Relaxed point defects in AsSb3Ga4 (P63mc)

Each is one defect in a periodic cell, named by the atoms that it adds and removes. Nearby atoms may have rearranged, and its site needn't be the most stable one. Unless it was free, the lattice is the bulk crystal's, which may come from another functional.

One As vacancy (As5Ga24Sb18, charge -3), loosely relaxed in r2SCAN+rVV10:
47
Lattice="8.4407 0 -6.9655 -4.2204 7.3099 -6.9655 4.2204 7.3099 6.9655" pbc="T T T"
Sb 4.264 9.789 -7.914
Sb 6.551 6 -7.792
Sb 2.159 6.088 -7.825
Ga 4.342 4.772 -7.004
Ga 6.41 8.531 -6.969
Ga 2.093 8.623 -7.003
Ga 0.042 4.859 -6.868
Ga 4.254 12.149 -6.736
Ga 8.611 4.85 -6.247
Sb 6.37 1.27 -4.377
As 0.003 4.872 -4.399
Sb 4.438 4.877 -4.35
Sb 2.013 8.578 -4.354
Sb 8.405 12.167 -4.363
Sb 6.309 8.39 -4.313
Sb -2.289 8.62 -4.323
As 4.153 12.205 -4.279
Ga 9.746 5.867 -3.827
Ga 8.313 3.199 -3.73
Ga 2.118 6.025 -3.581
Ga -0.044 2.532 -3.527
Ga 7.026 5.732 -3.542
Ga -2.003 6.087 -3.525
Ga 4.219 9.825 -3.531
Ga 6.211 13.404 -3.519
Ga 4.253 2.441 -3.369
Ga 8.369 9.731 -3.405
Ga -0.121 9.764 -3.368
Sb 10.451 6.041 -1.022
As 4.239 2.43 -0.873
Sb 0.022 2.577 -0.864
Sb 2.054 6.012 -0.927
Sb 6.4 6.031 -0.877
As -0.009 9.722 -0.871
Sb 4.246 9.739 -0.877
As 8.474 9.748 -0.9
Sb 2.127 13.379 -0.875
Ga 2.036 8.529 -0.057
Ga 6.478 8.536 -0.052
Ga 10.518 8.544 -0.089
Ga -0.043 12.073 -0.075
Ga 2.193 1.281 -0.021
Ga 4.236 4.778 -0.01
Sb 3.942 4.907 2.639
Sb 2.029 8.481 2.604
Sb 6.338 8.57 2.604
Ga 6.288 6.046 3.433

One As vacancy (As5Ga24Sb18, charge +1), loosely relaxed in r2SCAN+rVV10:
47
Lattice="8.4407 0 -6.9655 -4.2204 7.3099 -6.9655 4.2204 7.3099 6.9655" pbc="T T T"
Sb 4.218 9.816 -8.027
Sb 2.116 6.1 -7.884
Sb 6.57 5.957 -7.633
Ga 4.266 4.803 -7.061
Ga 6.421 8.564 -7.144
Ga -2.015 8.551 -6.995
Ga 2.054 8.6 -7.044
Ga 0.038 4.874 -6.855
Ga 4.273 12.161 -6.868
Ga 8.602 4.773 -5.944
Sb 6.325 8.653 -4.479
Sb 6.274 1.237 -4.443
As -0.034 4.846 -4.385
Sb 4.092 4.75 -4.392
Sb 2.091 8.512 -4.369
As 4.186 12.215 -4.403
Sb 8.448 12.168 -4.374
Sb -2.086 8.485 -4.331
Ga 8.44 2.646 -3.773
Ga 6.24 13.352 -3.56
Ga 1.938 5.999 -3.458
Ga 5.98 6.282 -3.471
Ga 4.169 9.889 -3.543
Ga 2.173 13.376 -3.541
Ga 0.035 2.568 -3.438
Ga -2.002 5.959 -3.395
Ga 0.003 9.723 -3.36
Ga 8.432 9.752 -3.375
Ga 4.231 2.38 -3.307
Sb 10.534 6.068 -1.007
As 4.224 2.426 -0.856
Sb 6.374 6.086 -0.896
As 0.037 9.742 -0.888
Sb 4.218 9.773 -0.903
As 8.44 9.768 -0.912
Sb 2.161 13.378 -0.906
Sb 0.033 2.59 -0.755
Sb 1.974 5.991 -0.748
Ga 4.223 4.772 -0.091
Ga 6.436 8.612 -0.07
Ga 10.471 8.587 -0.129
Ga 0.029 12.078 -0.083
Ga 2.047 8.546 -0.035
Sb 4.227 4.802 2.545
Sb 2.092 8.538 2.614
Sb 6.354 8.555 2.586
Ga 2.001 5.985 3.273

One As vacancy (As5Ga24Sb18, charge -1), loosely relaxed in r2SCAN+rVV10:
47
Lattice="8.4407 0 -6.9655 -4.2204 7.3099 -6.9655 4.2204 7.3099 6.9655" pbc="T T T"
Sb 4.224 9.858 -8.07
Sb 2.128 6.088 -7.837
Sb 6.531 5.984 -7.68
Ga 2.07 8.625 -7.069
Ga 6.399 8.594 -7.074
Ga 4.281 4.785 -6.965
Ga -2.018 8.539 -6.99
Ga 0.027 4.844 -6.861
Ga 4.194 12.16 -6.778
Ga 8.524 4.62 -6.182
Sb 6.322 1.28 -4.408
As 0.037 4.833 -4.381
Sb 6.297 8.529 -4.402
Sb 2.073 8.565 -4.375
Sb 8.439 12.209 -4.364
Sb 4.432 4.903 -4.297
Sb -2.111 8.518 -4.325
As 4.149 12.216 -4.32
Ga 8.476 2.897 -3.952
Ga 9.81 5.949 -3.612
Ga 6.985 5.986 -3.603
Ga -0.014 2.503 -3.536
Ga 2.088 6.011 -3.501
Ga 4.206 9.86 -3.515
Ga 6.226 13.396 -3.526
Ga -1.954 5.989 -3.437
Ga -0.025 9.808 -3.394
Ga 8.369 9.79 -3.408
Ga 4.254 2.471 -3.337
As 4.216 2.442 -0.852
Sb 0.008 2.48 -0.879
Sb 10.465 6.037 -0.939
Sb 6.365 6.072 -0.925
As 0.018 9.738 -0.894
Sb 4.214 9.726 -0.87
As 8.427 9.775 -0.908
Sb 2.147 13.362 -0.896
Sb 1.968 5.97 -0.769
Ga 6.45 8.557 -0.059
Ga 10.45 8.557 -0.111
Ga -0.001 12.075 -0.077
Ga 4.219 4.782 -0.003
Ga 2.007 8.523 -0.02
Sb 3.95 4.947 2.639
Sb 2.016 8.499 2.631
Sb 6.371 8.57 2.596
Ga 6.306 6.062 3.423

One As vacancy (As5Ga24Sb18, charge -2, atomic moments summing to 0.6 μB), loosely relaxed in r2SCAN+rVV10:
47
Lattice="8.4407 0 -6.9655 -4.2204 7.3099 -6.9655 4.2204 7.3099 6.9655" pbc="T T T"
Sb 4.237 9.822 -7.962
Sb 6.529 6.01 -7.782
Sb 2.14 6.085 -7.835
Ga 4.317 4.786 -6.992
Ga 2.063 8.615 -7.033
Ga 6.405 8.564 -7.026
Ga 0.024 4.85 -6.874
Ga 4.205 12.158 -6.745
Ga 8.502 4.76 -6.177
Sb 6.387 1.311 -4.382
As 0.019 4.831 -4.405
Sb 6.313 8.475 -4.359
Sb 2.052 8.564 -4.366
Sb 8.426 12.172 -4.366
Sb 4.437 4.896 -4.328
Sb -2.192 8.559 -4.34
As 4.152 12.218 -4.289
Ga 8.472 3.091 -3.806
Ga 9.781 5.846 -3.64
Ga 7.007 5.89 -3.61
Ga -1.979 6.035 -3.514
Ga 2.094 6.007 -3.537
Ga 4.216 9.844 -3.521
Ga 6.233 13.417 -3.528
Ga 4.267 2.459 -3.358
Ga 8.394 9.748 -3.397
Ga -0.066 9.772 -3.394
As 4.221 2.436 -0.869
Sb 0.01 2.564 -0.886
Sb 6.372 6.048 -0.919
Sb 10.461 6.046 -0.942
As 0.004 9.73 -0.893
Sb 4.228 9.726 -0.873
As 8.456 9.76 -0.895
Sb 2.127 13.379 -0.886
Sb 1.983 5.985 -0.846
Ga 6.465 8.538 -0.059
Ga 10.502 8.568 -0.089
Ga -0.019 12.066 -0.071
Ga 2.177 1.272 -0.038
Ga 4.207 4.779 -0.013
Ga 2.014 8.52 -0.041
Sb 3.95 4.918 2.637
Sb 2.018 8.434 2.616
Sb 6.364 8.567 2.595
Ga 6.295 6.055 3.431
Ga 4.186 9.804 3.426

One As vacancy (As5Ga24Sb18, charge -4, atomic moments summing to 0.6 μB), loosely relaxed in r2SCAN+rVV10:
47
Lattice="8.4407 0 -6.9655 -4.2204 7.3099 -6.9655 4.2204 7.3099 6.9655" pbc="T T T"
Sb 6.513 6.042 -7.864
Sb 4.27 9.821 -7.911
Sb 2.147 6.102 -7.842
Ga 6.326 1.274 -7.013
Ga 4.331 4.8 -7.003
Ga 2.091 8.635 -7.014
Ga 6.404 8.554 -6.972
Ga 8.408 12.078 -7.015
Ga 0.034 4.875 -6.861
Ga 4.234 12.188 -6.749
Ga 8.437 4.873 -6.168
As -0.027 4.85 -4.396
Sb 2.024 8.537 -4.354
Sb 8.394 12.12 -4.356
Sb 6.417 1.326 -4.347
Sb 4.367 4.912 -4.343
Sb 6.324 8.374 -4.311
Sb -2.263 8.616 -4.349
As 4.174 12.191 -4.284
Ga 8.416 3.257 -3.72
Ga 7.053 5.667 -3.735
Ga 9.845 5.703 -3.701
Ga -2.049 6.085 -3.564
Ga 2.046 5.99 -3.535
Ga 4.228 9.805 -3.539
Ga 2.099 13.33 -3.522
Ga 6.22 13.416 -3.538
Ga 4.24 2.455 -3.402
Ga -0.094 9.739 -3.38
Ga 8.391 9.684 -3.369
Sb 6.413 6.049 -0.97
As 4.249 2.46 -0.896
Sb 0.015 2.633 -0.883
Sb 1.994 5.991 -0.866
Sb 10.494 6.078 -0.943
As -0.004 9.733 -0.879
Sb 4.237 9.745 -0.874
As 8.475 9.755 -0.871
Sb 2.125 13.412 -0.863
Ga 2.19 1.337 -0.042
Ga 4.257 4.817 -0.033
Ga 2.022 8.525 -0.041
Ga 6.472 8.522 -0.049
Sb 4.04 4.881 2.631
Sb 2.019 8.389 2.619
Sb 6.327 8.545 2.607
Ga 4.134 9.806 3.431

One Sb vacancy (As6Ga24Sb17, charge +3), relaxed in r2SCAN+rVV10:
47
Lattice="8.4407 0 -6.9655 -4.2204 7.3099 -6.9655 4.2204 7.3099 6.9655" pbc="T T T"
Sb 2.1 6.024 -7.799
Sb 6.389 6.074 -7.817
Sb 4.301 9.849 -7.83
Ga 2.069 8.599 -7.487
Ga 6.276 1.299 -7.009
Ga 4.276 4.759 -7.024
Ga 6.445 8.565 -7.017
Ga -0.018 4.891 -6.809
Ga 8.459 4.861 -6.805
Ga 4.271 12.256 -6.831
Sb 6.312 1.25 -4.362
As -0.113 4.795 -4.367
Sb 4.243 4.83 -4.388
Sb -2.07 8.436 -4.407
Sb 6.308 8.47 -4.392
Sb 8.417 12.142 -4.351
As 4.206 12.254 -4.373
As 8.433 4.842 -4.349
Ga 8.475 2.517 -3.534
Ga -2.062 5.977 -3.461
Ga 6.426 5.99 -3.472
Ga 10.418 6.022 -3.533
Ga 2.186 13.36 -3.489
Ga 6.249 13.377 -3.501
Ga 1.958 5.544 -3.396
Ga 4.556 10.086 -3.397
Ga 4.188 2.409 -3.342
Ga 8.385 9.737 -3.336
Ga -0.358 9.937 -3.214
Sb 0.006 2.48 -0.892
As 4.204 2.48 -0.859
Sb 2.082 6.09 -0.857
Sb 6.39 6.109 -0.856
Sb 10.557 6.121 -0.893
As 8.469 9.752 -0.88
Sb 2.148 13.395 -0.87
As -0.009 9.798 -0.834
Sb 4.256 9.795 -0.842
Ga 2.204 1.272 -0.082
Ga 4.267 4.816 -0.073
Ga 2.032 8.611 -0.096
Ga 6.479 8.601 -0.032
Ga 0.017 12.143 -0.02
Sb 4.237 4.875 2.563
Sb 2.01 8.51 2.554
Sb 6.33 8.529 2.603
Ga 4.152 9.763 3.431

One Sb vacancy (As6Ga24Sb17, charge -3), loosely relaxed in r2SCAN+rVV10:
47
Lattice="8.4407 0 -6.9655 -4.2204 7.3099 -6.9655 4.2204 7.3099 6.9655" pbc="T T T"
Sb 6.365 6.072 -7.847
Sb 2.118 6.166 -7.806
Sb 4.221 9.702 -7.837
Ga 4.219 4.775 -6.972
Ga -1.912 8.585 -7.012
Ga 6.494 8.605 -6.999
Ga 0.042 4.849 -6.873
Ga 4.262 12.145 -6.86
Ga 8.507 4.925 -6.838
Ga 2.158 8.545 -6.329
Sb 6.303 1.255 -4.374
As -0.029 4.902 -4.379
As 8.389 4.884 -4.355
Sb -1.795 8.567 -4.356
As 4.113 12.203 -4.379
Sb 8.383 12.163 -4.368
Sb 4.026 4.989 -4.316
Sb 6.06 8.616 -4.343
Ga 1.769 6.662 -3.757
Ga 3.521 9.826 -3.696
Ga -2.054 6.05 -3.561
Ga 6.33 6.072 -3.559
Ga 8.573 2.513 -3.534
Ga -0.046 2.595 -3.507
Ga 10.491 5.956 -3.543
Ga 6.164 13.336 -3.495
Ga 0.865 9.233 -3.445
Ga 4.203 2.502 -3.322
Ga 8.294 9.736 -3.343
Sb 2.122 6.111 -0.96
Sb 4.189 9.757 -0.967
Sb 0.062 2.486 -0.851
Sb 6.367 6.045 -0.89
Sb 10.577 6.046 -0.883
As 0.106 9.692 -0.932
As 8.458 9.741 -0.866
Sb 2.158 13.392 -0.924
As 4.375 2.382 -0.826
Ga 6.411 8.573 -0.091
Ga 10.513 8.562 -0.062
Ga 0.071 12.013 -0.063
Ga 4.209 4.737 -0.034
Ga 2.07 8.557 0.068
Sb 4.217 4.59 2.624
Sb 6.301 8.588 2.58
Sb 2.029 8.538 2.697
Ga 6.284 6.055 3.356

One Sb vacancy (As6Ga24Sb17, charge +1), relaxed in r2SCAN+rVV10:
47
Lattice="8.4407 0 -6.9655 -4.2204 7.3099 -6.9655 4.2204 7.3099 6.9655" pbc="T T T"
Sb 4.322 9.856 -7.864
Sb 2.08 6.024 -7.808
Sb 6.38 6.101 -7.823
Ga 2.075 8.619 -7.485
Ga 4.267 4.779 -7.008
Ga -1.978 8.57 -6.963
Ga 6.484 8.599 -6.979
Ga -0.046 4.859 -6.838
Ga 8.467 4.897 -6.815
Ga 4.233 12.242 -6.778
Sb 6.392 1.181 -4.364
As -0.14 4.823 -4.36
Sb 4.237 4.864 -4.367
As 8.405 4.863 -4.355
Sb 8.421 12.159 -4.366
Sb -1.727 8.576 -4.329
Sb 6.056 8.644 -4.339
As 4.102 12.145 -4.326
Ga 8.629 2.509 -3.572
Ga -0.077 2.494 -3.471
Ga 10.435 5.965 -3.497
Ga -2.071 6.099 -3.495
Ga 6.417 6.124 -3.537
Ga 3.587 9.806 -3.527
Ga 6.178 13.276 -3.518
Ga 4.257 2.412 -3.378
Ga 1.938 5.625 -3.376
Ga 0.74 9.624 -3.442
Ga 8.285 9.755 -3.313
As 4.208 2.496 -0.885
Sb 6.395 6.114 -0.891
Sb 10.549 6.077 -0.854
As 0.062 9.767 -0.946
Sb 4.193 9.768 -0.896
As 8.447 9.763 -0.855
Sb 2.139 13.421 -0.91
Sb 0.03 2.483 -0.828
Sb 2.1 6.154 -0.823
Ga 6.426 8.608 -0.056
Ga 0.049 12.083 -0.055
Ga 4.275 4.839 -0.037
Ga 10.486 8.589 -0.047
Ga 2.014 8.681 0.078
Sb 4.216 4.765 2.599
Sb 6.316 8.594 2.587
Sb 1.966 8.505 2.694
Ga 6.338 6.098 3.39

One Sb vacancy (As6Ga24Sb17, charge -1), loosely relaxed in r2SCAN+rVV10:
47
Lattice="8.4407 0 -6.9655 -4.2204 7.3099 -6.9655 4.2204 7.3099 6.9655" pbc="T T T"
Ga 4.347 9.806 -10.461
Sb 2.106 6.04 -7.864
Sb 6.342 6.094 -7.83
Sb 4.129 9.69 -7.737
Ga 4.232 4.731 -6.981
Ga -1.952 8.603 -6.966
Ga 6.434 8.62 -6.995
Ga -0.017 4.85 -6.885
Ga 8.479 4.924 -6.89
Ga 4.212 12.138 -6.806
Ga 2.096 8.302 -6.4
Sb 6.357 1.2 -4.381
As -0.021 4.93 -4.402
As 8.435 4.872 -4.379
Sb 8.429 12.161 -4.365
Sb 4.17 4.883 -4.325
Sb -1.769 8.592 -4.295
Sb 6.059 8.63 -4.334
As 4.092 12.167 -4.339
Ga 1.966 6.486 -3.977
Ga 6.404 6.087 -3.581
Ga -0.015 2.598 -3.519
Ga 10.47 5.984 -3.515
Ga -2.021 6.074 -3.526
Ga 3.573 9.825 -3.518
Ga 6.185 13.298 -3.543
Ga 0.792 9.584 -3.444
Ga 4.284 2.418 -3.262
Ga 8.298 9.747 -3.339
Sb 2.067 6.172 -1.105
Sb 0.042 2.485 -0.865
Sb 10.536 6.02 -0.862
Sb 6.383 6.07 -0.909
As 0.055 9.74 -0.931
Sb 4.171 9.732 -0.876
As 8.463 9.729 -0.876
Sb 2.121 13.417 -0.907
As 4.368 2.378 -0.744
Ga 4.194 4.802 -0.13
Ga 10.497 8.55 -0.073
Ga 6.432 8.574 -0.073
Ga 0.045 12.041 -0.046
Ga 1.997 8.554 0.057
Sb 4.195 4.752 2.538
Sb 6.355 8.611 2.596
Sb 2.015 8.544 2.685
Ga 6.303 6.103 3.383

One Sb vacancy (As6Ga24Sb17, charge +2, atomic moments summing to 0.4 μB), relaxed in r2SCAN+rVV10:
47
Lattice="8.4407 0 -6.9655 -4.2204 7.3099 -6.9655 4.2204 7.3099 6.9655" pbc="T T T"
Sb 2.099 6.036 -7.796
Sb 6.381 6.073 -7.823
Sb 4.304 9.854 -7.821
Ga 2.073 8.613 -7.385
Ga 6.266 1.296 -7.014
Ga 4.267 4.764 -6.999
Ga 6.464 8.57 -7.015
Ga -0.026 4.87 -6.846
Ga 8.466 4.877 -6.806
Ga 4.257 12.262 -6.795
Sb 6.34 1.214 -4.362
As -0.109 4.822 -4.378
Sb 4.245 4.843 -4.36
Sb -1.989 8.489 -4.365
Sb 6.261 8.544 -4.381
Sb 8.422 12.148 -4.362
As 8.432 4.85 -4.346
As 4.179 12.212 -4.347
Ga -0.053 2.491 -3.512
Ga 8.508 2.516 -3.526
Ga -2.064 6.013 -3.481
Ga 10.431 6.005 -3.513
Ga 6.44 6.053 -3.511
Ga 4.132 9.893 -3.534
Ga 6.23 13.339 -3.499
Ga 2.166 13.382 -3.535
Ga 1.955 5.65 -3.407
Ga 4.224 2.399 -3.341
Ga 0.043 9.775 -3.324
Ga 8.361 9.756 -3.318
Sb 0.016 2.487 -0.869
As 4.207 2.474 -0.85
Sb 6.393 6.104 -0.881
Sb 10.553 6.106 -0.876
As 0.019 9.776 -0.875
Sb 4.226 9.777 -0.896
As 8.448 9.759 -0.867
Sb 2.14 13.405 -0.894
Sb 2.086 6.123 -0.849
Ga 4.264 4.823 -0.07
Ga 6.443 8.597 -0.052
Ga 2.205 1.264 -0.039
Ga 2.035 8.641 -0.014
Ga 0.026 12.115 -0.041
Sb 4.23 4.842 2.569
Sb 2.005 8.522 2.617
Sb 6.332 8.564 2.592

One Sb vacancy (As6Ga24Sb17, charge -2, atomic moments summing to 0.6 μB), loosely relaxed in r2SCAN+rVV10:
47
Lattice="8.4407 0 -6.9655 -4.2204 7.3099 -6.9655 4.2204 7.3099 6.9655" pbc="T T T"
Sb 2.111 6.131 -7.827
Sb 6.352 6.083 -7.844
Sb 4.191 9.707 -7.804
Ga 4.215 4.764 -6.973
Ga -1.926 8.597 -7.005
Ga 6.468 8.609 -6.997
Ga 0.014 4.856 -6.876
Ga 8.484 4.928 -6.856
Ga 4.234 12.148 -6.839
Ga 2.134 8.46 -6.351
Sb 6.326 1.236 -4.384
As -0.029 4.919 -4.388
As 8.404 4.885 -4.364
As 4.111 12.188 -4.367
Sb 8.395 12.159 -4.37
Sb 4.063 4.962 -4.317
Sb -1.791 8.575 -4.342
Sb 6.073 8.62 -4.339
Ga 1.822 6.615 -3.811
Ga 6.352 6.075 -3.567
Ga 3.583 9.823 -3.615
Ga 8.569 2.514 -3.524
Ga -0.026 2.596 -3.513
Ga 10.493 5.952 -3.532
Ga -2.047 6.056 -3.549
Ga 0.876 9.3 -3.457
Ga 6.173 13.327 -3.507
Ga 4.231 2.473 -3.312
Ga 8.306 9.74 -3.336
Sb 2.1 6.142 -0.995
Sb 0.053 2.492 -0.86
Sb 10.558 6.037 -0.876
Sb 6.37 6.061 -0.897
As 0.08 9.713 -0.944
As 8.458 9.745 -0.867
Sb 4.183 9.752 -0.924
Sb 2.139 13.402 -0.915
As 4.377 2.384 -0.809
Ga 4.204 4.756 -0.073
Ga 6.418 8.574 -0.082
Ga 10.504 8.563 -0.072
Ga 0.053 12.022 -0.058
Ga 2.029 8.571 0.072
Sb 4.215 4.619 2.586
Sb 6.322 8.58 2.585
Sb 2.034 8.531 2.697
Ga 6.294 6.056 3.371

One Sb vacancy (As6Ga24Sb17, charge -4, atomic moments summing to 0.6 μB), loosely relaxed in r2SCAN+rVV10:
47
Lattice="8.4407 0 -6.9655 -4.2204 7.3099 -6.9655 4.2204 7.3099 6.9655" pbc="T T T"
Sb 6.374 6.09 -7.856
Sb 2.112 6.212 -7.803
Sb 4.191 9.692 -7.787
Ga 4.214 4.805 -6.991
Ga -1.931 8.599 -7.007
Ga 6.521 8.63 -7.006
Ga 0.065 4.862 -6.857
Ga 8.505 4.926 -6.831
Ga 4.252 12.146 -6.832
Ga 2.036 8.589 -6.256
Sb 6.283 1.248 -4.364
As 0.019 4.927 -4.367
As 4.121 12.146 -4.352
Sb 8.387 12.16 -4.354
As 8.399 4.859 -4.342
Sb 4.063 4.967 -4.333
Sb -1.846 8.598 -4.345
Sb 6.136 8.585 -4.342
Ga 1.863 6.686 -3.759
Ga 3.567 9.671 -3.721
Ga -2.037 6.059 -3.576
Ga 6.354 6.05 -3.562
Ga 0.887 9.196 -3.62
Ga 8.526 2.491 -3.501
Ga -0.042 2.604 -3.52
Ga 10.498 5.959 -3.547
Ga 6.15 13.33 -3.496
Ga 4.175 2.505 -3.339
Ga 8.315 9.724 -3.34
Sb 2.12 6.124 -0.956
As 0.111 9.709 -0.997
Sb 4.198 9.776 -0.965
As 4.333 2.422 -0.859
Sb 0.044 2.49 -0.861
Sb 10.568 6.049 -0.877
Sb 6.367 6.055 -0.888
As 8.445 9.756 -0.86
Sb 2.159 13.391 -0.9
Ga 6.396 8.584 -0.075
Ga 0.064 12 -0.053
Ga 4.197 4.764 -0.019
Ga 2.058 8.584 0.046
Ga 10.496 8.57 -0.049
Sb 4.21 4.586 2.635
Sb 6.294 8.559 2.589
Sb 2.039 8.541 2.684
Ga 6.299 6.019 3.379

One Ga vacancy (As6Ga23Sb18, charge -3), loosely relaxed in r2SCAN+rVV10:
47
Lattice="8.4407 0 -6.9655 -4.2204 7.3099 -6.9655 4.2204 7.3099 6.9655" pbc="T T T"
Sb 6.695 5.929 -7.796
Sb 2.142 6.114 -7.845
Sb 4.255 9.787 -7.812
Ga 6.407 1.364 -7.067
Ga 4.384 4.865 -7.055
Ga 6.459 8.466 -7.064
Ga 2.025 8.625 -7.013
Ga 0.039 4.901 -6.837
Ga 4.271 12.211 -6.809
As 8.407 4.839 -4.521
Sb 6.305 1.236 -4.378
Sb 4.216 4.847 -4.371
As -0.027 4.861 -4.382
Sb -2.139 8.532 -4.384
Sb 2.054 8.521 -4.359
Sb 6.344 8.487 -4.379
Sb 8.429 12.134 -4.36
As 4.198 12.17 -4.338
Ga 8.415 2.611 -3.495
Ga -2.046 6.045 -3.457
Ga 2.002 6.006 -3.454
Ga 6.474 5.955 -3.494
Ga 10.352 5.971 -3.536
Ga 4.215 9.808 -3.535
Ga 2.15 13.331 -3.533
Ga 6.223 13.349 -3.529
Ga 4.2 2.42 -3.353
Ga -0.043 2.518 -3.438
Ga -0.047 9.729 -3.358
Ga 8.419 9.707 -3.347
As 4.212 2.481 -0.868
Sb 10.572 6.116 -0.88
As 0.024 9.736 -0.873
Sb 4.233 9.786 -0.885
As 8.498 9.782 -0.865
Sb 2.149 13.424 -0.878
Sb 0.028 2.87 -0.808
Sb 1.779 5.914 -0.814
Sb 6.371 6.084 -0.849
Ga 2.108 1.367 -0.104
Ga 4.127 4.871 -0.113
Ga 2.056 8.465 -0.112
Ga 6.469 8.608 -0.059
Ga 0.029 12.073 -0.051
Sb 4.178 4.833 2.572
Sb 2.077 8.513 2.584
Sb 6.319 8.541 2.601

One Ga vacancy (As6Ga23Sb18, charge -2, atomic moments summing to 0.6 μB), loosely relaxed in r2SCAN+rVV10:
47
Lattice="8.4407 0 -6.9655 -4.2204 7.3099 -6.9655 4.2204 7.3099 6.9655" pbc="T T T"
Sb 2.163 6.085 -7.852
Sb 6.724 5.966 -7.803
Sb 4.249 9.795 -7.813
Ga 6.446 8.49 -7.055
Ga 6.391 1.385 -7.043
Ga 4.394 4.84 -7.032
Ga 2.034 8.602 -7.008
Ga 0.026 4.869 -6.863
Ga 4.233 12.219 -6.798
As 8.42 4.848 -4.53
Sb 6.322 1.239 -4.372
As -0.046 4.851 -4.41
Sb 4.229 4.855 -4.358
Sb -2.129 8.541 -4.389
Sb 2.057 8.526 -4.354
Sb 6.356 8.503 -4.374
Sb 8.441 12.142 -4.356
As 4.2 12.171 -4.333
Ga 8.433 2.619 -3.496
Ga 1.977 5.996 -3.51
Ga 6.491 5.973 -3.496
Ga 10.361 5.977 -3.515
Ga -2.037 6.061 -3.463
Ga 4.22 9.81 -3.534
Ga 2.159 13.34 -3.539
Ga 6.236 13.347 -3.534
Ga 4.218 2.423 -3.364
Ga -0.024 2.527 -3.448
Ga -0.042 9.733 -3.355
Ga 8.432 9.722 -3.345
As 4.228 2.449 -0.882
Sb 1.76 5.902 -0.864
Sb 6.323 6.082 -0.853
Sb 10.553 6.142 -0.863
Sb 4.208 9.742 -0.89
As 0.006 9.757 -0.873
As 8.494 9.781 -0.867
Sb 2.147 13.42 -0.891
Sb 0.074 2.87 -0.821
Ga 2.127 1.346 -0.103
Ga 4.096 4.802 -0.079
Ga 1.991 8.47 -0.07
Ga 6.451 8.599 -0.046
Ga 0.023 12.089 -0.043
Sb 4.177 4.836 2.587
Sb 2.082 8.511 2.605
Sb 6.33 8.547 2.601

One interstitial As atom (As7Ga24Sb18, charge +1), loosely relaxed in r2SCAN+rVV10:
49
Lattice="8.4407 0 -6.9655 -4.2204 7.3099 -6.9655 4.2204 7.3099 6.9655" pbc="T T T"
Sb 6.364 6.059 -7.861
Sb 2.105 6.108 -7.821
Sb 4.384 9.825 -7.833
Ga 4.225 4.838 -6.957
Ga 6.53 8.547 -6.993
Ga -1.728 8.617 -7
Ga 2.226 8.607 -6.976
As 7.916 0.408 -6.92
Ga 8.401 4.826 -6.796
Ga 0.045 4.877 -6.813
Ga 4.247 12.234 -6.744
Ga 5.84 1.482 -6.568
As -0.022 4.859 -4.362
Sb -2.157 8.507 -4.381
Sb 6.327 8.52 -4.355
Sb 8.406 12.135 -4.413
Sb 4.197 4.829 -4.313
As 8.387 4.818 -4.346
Sb 2.055 8.52 -4.343
As 4.189 12.14 -4.306
Sb 6.093 1.252 -4.023
Ga 10.438 5.997 -3.645
Ga 8.376 2.498 -3.506
Ga -2.059 5.996 -3.548
Ga 1.99 6.012 -3.511
Ga 6.395 6.024 -3.506
Ga 4.18 9.799 -3.495
Ga 2.197 13.343 -3.481
Ga 6.208 13.279 -3.498
Ga -0.064 9.702 -3.367
Ga 8.393 9.747 -3.368
Ga 4.062 2.511 -3.122
Sb 0.392 2.55 -1.1
Sb 10.63 5.867 -1.018
Sb 2.096 5.987 -0.861
Sb 6.412 6.123 -0.864
As 0.116 9.593 -0.91
Sb 4.257 9.776 -0.854
As 8.375 9.864 -0.9
Sb 2.193 13.394 -0.856
As 4.449 2.533 -0.734
Ga 2.108 8.483 -0.057
Ga 0.121 11.89 -0.099
Ga 4.302 4.846 0.029
Ga 6.458 8.609 -0.022
Sb 4.245 4.832 2.642
Sb 2.015 8.519 2.592
Sb 6.369 8.526 2.614
Ga 4.179 9.797 3.272

One interstitial As atom (As7Ga24Sb18, charge +3), loosely relaxed in r2SCAN+rVV10:
49
Lattice="8.4407 0 -6.9655 -4.2204 7.3099 -6.9655 4.2204 7.3099 6.9655" pbc="T T T"
As 4.203 7.298 -9.885
Sb 2.176 6.109 -7.935
Sb 6.356 6.135 -7.876
Sb 4.253 9.775 -7.9
Ga 4.265 4.74 -7.014
Ga 2.031 8.609 -7.016
Ga 6.508 8.655 -7.037
Ga 0.041 4.86 -6.914
As 0.13 4.746 -4.456
As 3.972 12.032 -4.459
Sb 4.22 4.799 -4.381
As 8.365 5.076 -4.438
Sb 2.022 8.469 -4.392
Sb 6.351 8.62 -4.402
Sb 6.29 1.162 -4.346
Sb -2.138 8.539 -4.348
Sb 8.38 12.136 -4.343
Ga 8.398 2.821 -3.581
Ga -1.808 5.883 -3.561
Ga 6.33 6.124 -3.559
Ga 5.933 13.134 -3.606
Ga 2.03 5.992 -3.537
Ga 10.423 6.069 -3.532
Ga 4.149 9.747 -3.547
Ga 2.072 13.314 -3.536
Ga 4.196 2.424 -3.252
Ga 0.011 9.75 -3.286
Ga 8.457 9.686 -3.256
Sb 0.033 2.508 -0.912
Sb 2.112 6.134 -0.912
Sb 6.344 6.11 -0.928
Sb 10.54 6.056 -0.888
Sb 4.286 9.771 -0.922
Sb 2.185 13.412 -0.901
As 4.228 2.474 -0.811
As 8.508 9.723 -0.817
As 0.09 9.809 -0.843
Ga 2.193 1.281 -0.079
Ga 4.229 4.823 -0.051
Ga 10.563 8.55 -0.087
Ga 6.473 8.584 -0.051
Ga 0.055 12.151 -0.06
Ga 2.091 8.619 -0.048
Ga 0.06 4.917 0.074
Ga 8.412 4.912 0.068
Sb 4.114 4.816 2.582
Sb 6.412 8.484 2.583
Sb 2.085 8.56 2.585
Ga 4.265 9.758 3.412
